Relaxed structures from a DFT study of an O vacancy near the interface of amorphous HfO2 on amorphous InGaZnO4

They can include metastable forms and reference structures, such as a clean host or a free molecule. Learned potentials proposed many of the starting structures, and made any amorphous part.

A periodic cell (Ga20Hf40In20O159Zn20, charge +1, net moment 1 μB), relaxed in HSE06:
259
Lattice="11 0 0 0 11 0 0 0 26.3517" pbc="T T T"
O 6.044 8.376 0.114
In 1.636 9.528 0.093
O 5.337 0.035 0.459
O 4.126 5.748 0.511
Ga 0.892 4.171 0.642
O 3.324 8.386 0.63
O 0.08 5.776 0.905
Zn 5.277 1.969 0.966
In 8.944 2.517 1.009
O 0.005 8.312 1.044
O 7.854 9.717 1.42
Zn 7.155 7.7 1.621
In 4.799 9.53 1.722
In 9.883 9.983 1.734
O 7.054 5.407 1.854
Zn 7.28 0.487 2.019
O 0.985 10.355 2.015
In 2.036 1.113 2.082
O 6.907 2.452 2.097
O 1.301 3.254 2.215
In 3.7 6.586 2.336
Ga 0.203 6.974 2.343
O 8.948 7.282 2.305
O 3.905 2.02 2.366
O 9.323 0.946 2.601
O 9.315 3.794 2.74
Ga 8.64 5.53 2.847
O 5.44 7.786 2.763
Zn 6.098 4.029 2.928
O 1.865 7.547 2.925
O 3.34 10.298 3.006
Zn 3.077 3.465 3.316
O 6.02 10.82 3.38
O 4.454 4.852 3.478
Ga 1.764 9.36 3.47
O 10.529 6.015 3.795
O 10.371 9.362 3.825
Zn 4.378 0.735 3.862
In 0.21 4.001 3.914
O 1.263 1.049 4.147
Zn 8.367 2.491 4.059
O 7.845 6.029 4.538
In 10.336 0.397 4.579
In 9.27 7.751 4.617
O 2.047 4.162 4.791
O 3.72 6.978 4.836
In 5.843 7.373 4.765
O 6.79 3.373 4.919
Ga 6.994 10.45 4.863
O 7.418 8.71 4.991
O 10.149 2.816 5.224
O 8.307 0.741 5.253
O 2.007 9.418 5.314
O 3.804 1.741 5.383
In 3.712 5.022 5.622
Ga 7.305 4.865 5.888
In 2.047 0.728 6.086
Zn 5.46 2.255 6.081
Ga 3.046 8.117 6.1
O 5.731 5.785 6.231
O 6.046 0.157 6.284
O 0.042 10.793 6.493
O 9.958 7.6 6.564
O 4.826 8.539 6.642
Zn 0.458 8.843 6.842
Ga 10.648 3.137 6.984
Ga 7.794 1.038 7.122
O 8.351 4.94 7.398
O 1.92 7.483 7.372
Ga 4.927 10.216 7.423
O 0.096 4.843 7.482
O 1.022 1.998 7.599
O 3.382 4.611 7.606
Ga 9.771 6.156 7.643
O 3.143 10.668 7.615
O 6.53 2.336 7.664
O 9.232 2.221 7.803
Zn 5.58 7.047 7.759
Zn 1.787 5.662 8.116
O 8.504 10.626 8.053
In 10.436 0.433 8.44
O 7.226 7.336 8.697
O 0.616 9.558 8.844
In 7.818 3.515 8.954
O 5.781 10.479 8.988
Zn 2.042 2.324 9.172
Ga 2.406 10.03 9.229
Ga 4.236 4.586 9.312
O 4.551 6.504 9.285
In 7.581 9.253 9.271
O 10.262 6.718 9.377
Zn 5.512 1.429 9.465
O 3.958 2.722 9.55
O 6.12 4.525 10.032
O 3.653 8.95 10.009
O 2.44 5.437 10.132
Ga 10.907 8.382 10.107
O 2.163 0.509 10.234
O 7.195 1.984 10.273
O 10.117 0.934 10.4
O 9.017 4 10.626
In 6.351 6.653 10.564
Ga 3.177 7.185 10.568
O 9.275 9.069 10.616
Ga 9.632 5.725 10.815
O 1.374 2.788 10.952
O 1.41 7.929 11.085
O 6.481 8.825 11.069
Ga 4.912 9.872 11.132
O 5.038 0.695 11.298
In 8.35 0.7 11.37
Zn 0.671 0.612 11.556
In 3.385 1.871 11.57
O 8.178 6.471 11.626
Zn 6.787 3.375 11.715
Ga 1.713 4.44 11.651
O 0.006 5.231 11.918
O 4.561 6.768 11.897
O 3.494 3.937 12.16
In 9.867 3.258 12.477
In 8.582 8.472 12.553
O 0.285 9.952 12.557
O 4.231 9.436 12.793
O 7.932 2.185 12.891
Ga 4.471 5.244 12.892
Ga 1.043 8.325 12.967
O 8.089 10.53 13.01
O 10.763 1.565 13.175
O 6.186 4.544 13.168
O 2.611 1.012 13.288
O 1.995 6.686 13.448
O 10.378 7.494 13.362
Zn 5.507 8.261 13.495
O 1.145 3.914 13.591
Zn 7.744 5.824 13.744
O 7.219 7.658 13.831
Zn 10.261 10.733 13.938
O 9.367 4.619 13.991
Hf 0.206 5.728 14.134
Zn 3.245 10.327 14.142
Hf 1.41 2.114 14.447
Hf 7.413 0.968 14.622
O 4.241 5.505 14.72
O 1.834 8.845 14.733
O 5.643 2.251 15.061
Hf 2.969 7.117 15.26
O 4.686 8.198 15.312
Hf 5.652 4.224 15.392
O 8.955 10.89 15.386
O 0.645 0.301 15.511
O 8.425 2.354 15.718
O 7.314 5.204 15.697
O 6.073 10.825 15.708
O 2.86 2.604 15.823
O 1.617 5.651 15.821
O 0.085 2.776 15.914
O 10.176 6.004 15.919
O 3.328 10.727 16.048
Hf 9.159 4.266 16.198
Hf 4.495 1.254 16.503
Hf 9.991 1.15 16.576
Hf 1.277 9.705 16.685
Hf 5.807 9.032 16.756
O 7.481 8.047 16.891
O 2.38 7.831 17.122
O 10.788 8.24 17.109
O 5.354 4.257 17.329
Hf 0.578 6.387 17.443
Hf 1.721 3.313 17.452
O 10.839 4.297 17.642
O 10.414 10.572 17.819
O 5.062 7.385 17.896
O 5.806 1.448 18.03
O 8.271 4.589 17.968
Hf 6.684 6.068 18.134
Hf 9.003 8.737 18.082
O 3.424 2.248 18.24
O 9.294 1.968 18.302
O 2.209 10.207 18.333
O 2.064 5.093 18.534
O 5.052 9.895 18.5
O 7.913 10.373 18.548
O 0.985 1.908 18.594
Hf 3.499 8.462 18.985
Hf 5.159 3.187 19.141
O 8.068 7.155 19.15
Hf 9.769 3.777 19.303
O 10.542 6.048 19.298
Hf 9.596 0.415 19.62
Hf 2.489 0.798 19.638
O 1.619 7.694 19.643
Hf 6.245 0.217 19.711
O 5.788 5.251 19.697
O 9.93 8.779 19.927
O 6.781 2.487 20.159
O 4.489 1.239 20.345
Hf 1.336 5.701 20.356
O 0.433 0.107 20.57
O 8.589 4.776 20.565
O 4.21 7.552 20.642
O 2.935 9.873 20.588
O 0.376 3.979 20.734
O 9.623 2.183 20.774
O 4.089 3.795 20.775
Hf 9.214 6.706 20.839
O 8.04 0.12 20.896
Hf 0.738 9.057 20.984
O 2.182 1.928 21.347
O 5.919 9.852 21.383
Hf 4.595 5.683 21.567
Hf 7.458 3.527 21.727
O 0.118 6.923 21.721
Hf 0.307 2.202 21.881
O 7.82 7.726 21.86
O 2.506 5.865 21.96
Hf 4.107 9.168 22.22
Hf 4.03 2.274 22.268
O 6.41 5.162 22.315
Hf 7.781 9.7 22.318
O 10.054 9.389 22.429
O 2.027 8.613 22.554
O 4.029 0.16 22.802
O 6.063 2.385 22.83
O 8.833 5.549 22.933
O 4.996 7.321 23.098
O 4.066 4.207 23.229
O 8.565 2.859 23.298
O 0.464 0.765 23.426
Hf 1.465 6.889 23.42
O 0.262 3.282 23.606
Hf 7.131 6.677 23.554
O 8.466 10.967 23.896
O 7.063 8.708 24.035
O 3.048 1.943 24.158
Hf 10.321 10.228 24.213
Hf 9.623 4.361 24.313
O 6.102 0.255 24.49
O 0.022 5.905 24.547
O 3.872 9.276 24.516
Hf 7.141 2.003 24.561
O 2.919 6.308 24.67
Hf 4.133 0.247 24.823
O 0.611 8.457 24.8
Hf 1.162 1.839 25.031
O 5.782 5.81 24.992
Hf 3.976 4.376 25.166
O 8.463 6.303 25.354
Hf 4.454 7.453 25.36
O 5.407 2.877 25.607
O 9.197 9.066 25.587
O 8.132 3.638 25.674
Hf 7.285 9.968 25.673
Hf 10.185 7.258 25.822
O 0.112 0.166 25.901
O 2.224 3.612 25.905
O 10.668 3.015 26.174
O 2.567 0.543 26.278
O 7.933 0.984 26.269
Zn 7.028 5.147 26.319

A periodic cell (Ga40Hf80In40O319Zn40, charge +2), relaxed in HSE06:
519
Lattice="11 11 0 -11 11 0 0 0 26.3517" pbc="T T T"
O -3.146 11.979 0.035
O 7.821 12.015 0.035
O -4.973 8.401 0.055
O 6.049 8.402 0.135
In -9.289 9.299 0.222
In 1.719 9.4 0.213
O 4.345 16.689 0.388
O -5.811 11.063 0.471
O 5.188 11.089 0.457
O 4.154 5.769 0.574
O -7.582 8.247 0.643
Ga 1.073 4.282 0.692
O 3.418 8.364 0.737
Ga 0.879 15.336 0.718
In -1.591 2.211 0.776
In -1.595 13.212 0.845
O -0.629 16.589 0.874
O 0.51 5.931 1.012
Zn -5.742 13.01 0.984
Zn 5.289 13.009 0.974
O 0.033 8.348 1.147
O 0.189 18.967 1.108
Zn -3.958 7.487 1.445
O -3.268 9.679 1.49
O 7.686 9.785 1.532
O -2.042 7.026 1.557
Zn 7.004 7.488 1.598
O -3.81 16.409 1.726
O -4.043 5.357 1.797
In -6.196 9.524 1.764
In 4.913 9.593 1.824
In -1.224 9.903 1.784
O -10.257 10.323 1.824
In -1.273 20.527 1.832
In -9.071 12.033 1.907
O 1.851 16.417 1.935
O 0.911 10.391 1.961
Zn -3.778 11.518 2
In 1.999 12.114 1.953
Zn 7.325 11.591 2.073
O 0.923 13.926 2.071
In 3.654 17.585 2.149
O 1.185 3.137 2.181
O -7.254 13.03 2.246
O 3.76 13.193 2.248
Ga -1.986 16.52 2.249
O -4.314 13.397 2.336
O 6.717 13.437 2.294
O -2.194 18.457 2.319
In 3.678 6.669 2.376
Ga 0.394 7.085 2.443
Ga 0.663 17.774 2.453
O -1.66 3.815 2.628
Ga -2.357 5.528 2.609
O -1.705 11.882 2.595
O 9.29 12.039 2.636
O -1.743 14.66 2.636
O -5.596 7.733 2.719
O 5.426 7.792 2.815
O -7.795 10.385 2.834
O 3.342 10.47 2.906
Zn 2.851 14.781 2.903
Zn 6.002 15.074 2.949
Zn -4.815 15.184 2.93
O 1.952 7.774 3.07
O 1.982 18.837 3.104
Zn 3.041 3.498 3.199
O -5.102 10.773 3.365
O 5.939 10.897 3.408
O 4.461 4.851 3.468
O 4.399 15.903 3.481
Ga -9.4 9.606 3.57
Ga 1.79 9.662 3.562
O -0.525 16.939 3.627
O -0.58 6.155 3.7
Zn -6.727 11.796 3.745
In 0.116 4.058 3.826
Zn 4.335 11.975 3.759
Zn -2.858 13.445 3.832
Zn 8.224 13.5 3.781
In 0.087 14.861 3.82
O -0.836 9.32 3.851
O -0.647 20.352 3.897
O -9.744 11.657 4.068
O 1.278 11.66 4.151
O -3.134 6.036 4.381
In -1.812 18.637 4.522
O 1.995 4.334 4.59
In -0.749 11.397 4.619
In 10.236 11.448 4.568
O 1.951 15.036 4.632
O -3.286 17.058 4.566
In -5.285 7.312 4.717
In -1.811 7.722 4.744
In 5.907 7.307 4.796
Ga -4.105 10.4 4.833
O 3.775 6.954 4.854
Ga 6.925 10.455 4.861
O 6.813 14.369 4.936
O -3.698 8.651 5.001
O 7.4 8.737 5.002
O -4.24 14.352 4.98
O 3.647 17.89 4.954
O -0.721 2.751 5.176
O -2.79 11.703 5.202
O 8.24 11.756 5.237
O -0.794 13.634 5.208
O -7.27 12.76 5.329
O 2.09 9.439 5.399
O -8.953 9.461 5.432
O 3.795 12.766 5.42
In 3.601 15.89 5.519
In 3.693 4.99 5.584
Ga -3.659 4.893 5.799
Ga -3.716 15.858 5.891
Zn -5.574 13.204 6.044
Ga 3.08 8.078 6.106
In -8.971 11.635 6.088
In 2.064 11.68 6.114
Zn 5.48 13.237 6.077
O -5.24 5.759 6.173
Ga -8.001 8.067 6.156
O 5.675 5.704 6.301
O -5.026 11.14 6.256
O 6.027 11.148 6.322
O 0.007 10.742 6.504
O -1.035 18.523 6.466
O -0.024 21.802 6.481
O -1.032 7.58 6.623
O -6.218 8.516 6.667
O 4.827 8.524 6.693
Zn 0.398 19.839 6.792
Ga -0.32 3.095 6.946
Zn 0.495 8.82 6.861
Ga -0.344 14.065 6.953
Ga -3.243 12.012 7.078
Ga 7.79 12.031 7.099
O -2.634 4.94 7.333
O 1.921 7.432 7.347
Ga -6.091 10.185 7.432
O 0.099 15.779 7.419
O -2.646 15.91 7.392
O 1.845 18.463 7.421
O 0.109 4.804 7.46
Ga 4.927 10.2 7.461
O 3.366 15.558 7.527
O 1.045 1.961 7.585
O 3.353 4.548 7.566
O 1.025 12.941 7.608
Ga -1.209 17.109 7.586
Ga -1.208 6.108 7.665
Zn -5.399 7.001 7.702
O -7.841 10.721 7.681
O 3.16 10.7 7.682
O -4.5 13.291 7.656
O 6.531 13.321 7.671
O -1.76 2.22 7.771
Zn 5.576 7.015 7.765
O -1.784 13.182 7.774
O -2.524 10.595 8.006
Zn 1.791 5.629 8.119
O 8.485 10.634 8.071
Zn 1.778 16.622 8.082
In -0.599 11.386 8.432
In 10.423 11.421 8.44
O -3.783 7.313 8.689
O 7.21 7.329 8.705
O 0.616 20.561 8.825
In -3.184 3.516 8.918
O 0.638 9.536 8.852
In -3.19 14.481 8.931
O -5.198 10.459 8.967
O 5.78 10.469 9.027
Zn 2.052 2.288 9.166
O -6.482 6.482 9.203
Zn 2.036 13.283 9.186
Ga 4.231 15.572 9.245
Ga 4.239 4.559 9.279
O 4.528 6.469 9.274
In -3.432 9.235 9.254
In 7.58 9.241 9.274
Ga -8.594 10.023 9.256
Ga 2.416 10.025 9.272
O -0.739 17.675 9.328
O -0.722 6.68 9.386
Zn -5.496 12.385 9.464
Zn 5.506 12.428 9.473
O 3.948 13.72 9.547
O -7.037 13.705 9.55
O -7.349 8.945 10.05
O 3.664 8.934 10.034
O -4.872 15.517 10.001
O 6.119 15.529 9.968
O 2.424 5.418 10.114
Ga -0.082 8.354 10.102
O 2.424 16.393 10.074
Ga -0.086 19.342 10.052
O -8.85 11.496 10.261
O 2.165 11.494 10.282
O -3.826 12.979 10.276
O 7.184 13.005 10.27
O -0.898 0.93 10.396
O -0.899 11.898 10.386
In -4.681 6.647 10.547
Ga 3.162 18.15 10.509
O -1.996 3.995 10.61
In 6.345 6.64 10.567
Ga 3.179 7.16 10.568
O -1.717 9.042 10.584
O -1.99 14.977 10.621
O -1.706 20.03 10.587
Ga -1.377 5.713 10.832
Ga -1.368 16.704 10.789
O 1.377 2.775 10.942
O 1.364 13.771 10.959
O 1.418 7.92 11.088
O -4.502 8.807 11.063
O 6.495 8.812 11.079
Ga 4.93 9.865 11.148
O 1.401 18.897 11.05
Ga -6.082 9.815 11.205
O -5.984 11.647 11.293
O 5.032 11.696 11.311
In -2.661 11.718 11.38
In 8.331 11.72 11.365
Ga 1.718 4.422 11.641
O -2.84 6.46 11.622
Zn -10.345 11.613 11.56
Zn 0.651 11.616 11.565
In -7.613 12.86 11.576
In 3.385 12.88 11.597
Ga 1.71 15.434 11.624
O -2.813 17.458 11.613
Zn -4.196 14.4 11.701
Zn 6.792 14.404 11.694
O -6.473 6.736 11.804
O 0.01 5.207 11.916
O 4.56 6.752 11.883
O 0.014 16.228 11.903
O 3.501 3.935 12.153
O 3.469 14.948 12.183
In -1.129 3.253 12.476
In -2.413 8.473 12.52
In -1.124 14.274 12.5
In -2.394 19.466 12.533
O 0.275 9.95 12.568
O 0.302 20.947 12.561
O 4.271 9.444 12.829
Ga 4.476 5.24 12.898
O -6.689 9.421 12.903
O -3.069 13.199 12.896
O 7.928 13.196 12.889
Ga 4.451 16.282 12.883
Ga 1.048 8.327 12.973
O -2.945 10.528 12.995
O 8.087 10.527 12.985
Ga 1.06 19.317 12.951
O 6.169 15.563 13.135
O -0.228 1.568 13.178
O -0.241 12.565 13.184
O -4.805 15.551 13.165
O -0.61 7.478 13.337
O -8.377 12.027 13.309
O 2.621 12.031 13.326
O 2.026 17.711 13.449
O -0.604 18.493 13.361
O 2.014 6.7 13.459
O 1.166 3.911 13.602
Zn 5.556 8.305 13.559
O 1.128 14.912 13.612
Zn -3.248 5.822 13.73
Zn -3.24 16.822 13.742
O 7.259 7.663 13.837
Zn -5.372 8.426 13.774
O -3.707 7.673 13.864
Zn 10.267 10.728 13.936
O -1.607 4.619 13.983
Zn -0.746 10.732 13.95
O -1.611 15.637 14.002
Hf 0.233 5.726 14.133
Hf 0.246 16.745 14.146
Zn -7.758 10.35 14.176
Zn 3.259 10.341 14.16
Hf 1.417 2.116 14.478
Hf 1.401 13.119 14.479
Hf -3.616 11.983 14.625
Hf 7.401 11.974 14.616
O 4.265 5.526 14.725
O 1.85 8.858 14.744
O 4.281 16.574 14.713
O 1.855 19.864 14.746
O -5.369 13.268 15.086
O 5.626 13.262 15.068
Hf 2.993 7.137 15.274
Hf 3.022 18.192 15.289
O 4.722 8.211 15.368
O -2.076 10.899 15.369
O 8.933 10.882 15.365
Hf -5.336 15.243 15.422
Hf 5.657 15.244 15.385
O -6.255 8.261 15.506
O -10.381 11.309 15.503
O 0.624 11.306 15.529
O -3.651 5.156 15.651
O -4.951 10.831 15.72
O 6.068 10.832 15.725
O 8.413 13.349 15.715
O -2.595 13.368 15.725
O -3.66 16.203 15.69
O 1.656 5.667 15.835
O 1.655 16.716 15.822
O 0.068 2.781 15.935
O -0.787 5.997 15.916
O -8.139 13.629 15.85
O 2.838 13.613 15.866
O 0.067 13.784 15.95
O -0.792 17.002 15.933
O 3.311 10.745 16.072
O -7.756 10.8 16.072
Hf -1.809 4.259 16.183
Hf -1.826 15.28 16.206
Hf -6.498 12.248 16.532
Hf 4.503 12.262 16.522
Hf -1.036 1.141 16.563
Hf -1.051 12.159 16.572
Hf -9.714 9.741 16.712
Hf 1.298 9.716 16.7
Hf 5.849 9.044 16.814
O -3.462 7.817 16.918
O 7.504 8.014 16.958
Hf -5.008 9.092 16.977
O 2.404 7.85 17.142
O -0.192 8.241 17.125
O -0.201 19.246 17.145
O 2.404 18.86 17.162
O 5.382 15.295 17.327
O -5.615 15.307 17.362
Hf 1.757 3.341 17.488
Hf 0.606 6.396 17.453
Hf 1.721 14.305 17.509
Hf 0.598 17.404 17.451
O -0.114 4.328 17.66
O -0.145 15.311 17.688
O -0.66 10.571 17.795
O 10.433 10.588 17.805
O -2.682 4.596 17.956
O 5.093 7.408 17.953
O -5.836 7.486 18.042
O -5.142 12.497 18.039
O 5.814 12.464 18.04
O -2.707 15.599 17.986
Hf -4.235 6.09 18.144
Hf -1.995 8.673 18.113
Hf -1.968 19.731 18.147
Hf -4.272 17.096 18.185
O -1.684 1.95 18.308
O -3.449 10.082 18.29
O -1.716 12.922 18.328
O -7.536 13.266 18.261
O 3.435 13.268 18.279
O -8.836 10.244 18.382
O 2.194 10.228 18.369
O 5.059 9.921 18.531
O -6.082 10.019 18.526
O 2.102 5.125 18.572
O 7.913 10.364 18.556
O 2.078 16.117 18.557
O 1.02 1.984 18.679
O 0.979 12.9 18.659
Hf -7.493 8.503 19.013
Hf 3.531 8.476 19.023
Hf 5.196 14.215 19.141
O -2.86 7.144 19.238
Hf -5.797 14.213 19.169
O -2.891 18.174 19.237
Hf -1.177 3.73 19.293
O -0.413 6.118 19.336
Hf -1.22 14.725 19.316
O -0.439 17.135 19.333
Hf 9.647 11.377 19.647
O -5.179 5.266 19.704
O 1.661 7.73 19.694
Hf -4.734 11.231 19.68
Hf 6.284 11.242 19.75
Hf -1.187 11.373 19.659
Hf -8.46 11.826 19.67
Hf 2.554 11.803 19.692
O -5.161 16.27 19.747
O 1.639 18.749 19.698
O -1.014 9.053 19.91
O -1.038 19.993 19.977
O -4.184 13.509 20.203
O 6.804 13.474 20.162
Hf 1.368 5.736 20.391
O 4.532 12.243 20.381
O -6.462 12.267 20.37
Hf 1.345 16.747 20.367
O -2.377 4.717 20.533
O -8.052 9.906 20.628
O 2.99 9.882 20.619
O -10.508 11.171 20.631
O -2.369 15.742 20.585
O 0.393 4.011 20.749
O -6.773 7.593 20.678
O 4.238 7.567 20.69
O -2.883 11.032 20.696
O 0.583 11.149 20.657
O 0.388 15.012 20.727
O -1.326 2.165 20.77
O -1.27 13.128 20.779
O -6.859 14.822 20.81
O 4.151 14.808 20.784
Hf -1.751 6.605 20.924
O 8.075 11.146 20.92
Hf -1.77 17.656 20.933
Hf 0.799 9.076 21.037
Hf 0.79 20.117 21.029
O -5.022 9.91 21.421
O -8.751 12.977 21.376
O 2.262 12.997 21.373
O 5.961 9.896 21.456
Hf 4.614 5.704 21.62
Hf 4.654 16.702 21.57
Hf -3.508 3.52 21.725
O 0.143 7.019 21.752
O -3.081 7.789 21.846
Hf -3.549 14.579 21.765
O 0.128 18.007 21.758
Hf 0.36 2.203 21.865
Hf 0.388 13.236 21.892
O -3.114 18.794 21.905
O 2.505 5.91 22.024
O 2.518 16.904 21.974
Hf -6.836 9.186 22.234
O -4.501 5.194 22.277
Hf 4.161 9.194 22.265
Hf -3.125 9.743 22.304
Hf -6.911 13.286 22.31
Hf 4.1 13.317 22.302
Hf 7.873 9.76 22.39
O -4.558 16.216 22.356
O -0.926 9.542 22.52
O 2.057 8.659 22.619
O 2.057 19.658 22.603
O -0.956 20.541 22.584
O -2.053 5.611 22.846
O -6.965 11.179 22.82
O 3.995 11.195 22.846
O -4.881 13.404 22.897
O 6.126 13.387 22.863
O -2.111 16.617 22.92
O -5.932 7.34 23.089
O 4.114 4.249 23.243
O 5.067 7.385 23.151
O 4.14 15.267 23.194
O -2.367 2.923 23.287
O -2.351 13.902 23.254
Hf 1.504 17.937 23.429
O 0.599 0.788 23.456
Hf -3.759 6.692 23.548
Hf 1.472 6.953 23.498
O 0.583 11.81 23.481
O 0.342 3.351 23.56
O 0.36 14.378 23.556
Hf -3.823 17.736 23.599
O -2.528 11.103 23.929
O -3.801 8.742 24.036
O 8.489 11.104 24.008
O 7.24 8.759 24.128
O -7.804 13.019 24.244
Hf -0.643 10.364 24.327
O 3.23 13.108 24.286
Hf -1.313 15.381 24.333
Hf -1.339 4.442 24.357
Hf 10.373 10.408 24.36
O -7.071 9.229 24.492
O 6.097 11.275 24.542
Hf -3.729 12.947 24.549
O 0.025 6.028 24.643
O 3.897 9.269 24.557
O -4.915 11.28 24.559
Hf 7.253 12.977 24.56
O 0.05 17.008 24.591
O 2.931 6.336 24.713
O 2.927 17.301 24.676
Hf -6.909 11.197 24.842
O -5.09 5.817 24.895
O 0.612 8.612 24.929
Hf 4.112 11.247 24.856
O 0.589 19.619 24.893
Hf 1.185 2.054 24.981
O 5.79 5.835 25.018
Hf 1.174 13.003 25.045
Hf 4.065 4.391 25.186
Hf 3.973 15.315 25.151
O -2.496 6.216 25.259
Hf -6.445 7.373 25.272
O -2.584 17.341 25.324
Hf 4.48 7.459 25.412
O -2.743 14.532 25.646
O -2.74 3.535 25.689
O -1.776 9.173 25.715
Hf -3.746 9.966 25.713
O 5.563 14.04 25.693
O -5.432 14.057 25.728
Hf 7.263 10.016 25.78
O -0.263 0.882 25.902
Hf -0.875 18.256 25.86
O -1.706 20.244 25.895
O 2.376 3.584 26.012
Hf -0.914 7.272 26.002
O -0.247 11.698 25.959
O -0.258 14.28 25.982
O 2.236 14.662 25.997
O -0.228 3.443 26.055
O -8.644 11.357 26.13
O 2.381 11.441 26.145
Zn -4.034 15.862 26.239
Zn -4.136 4.817 26.286
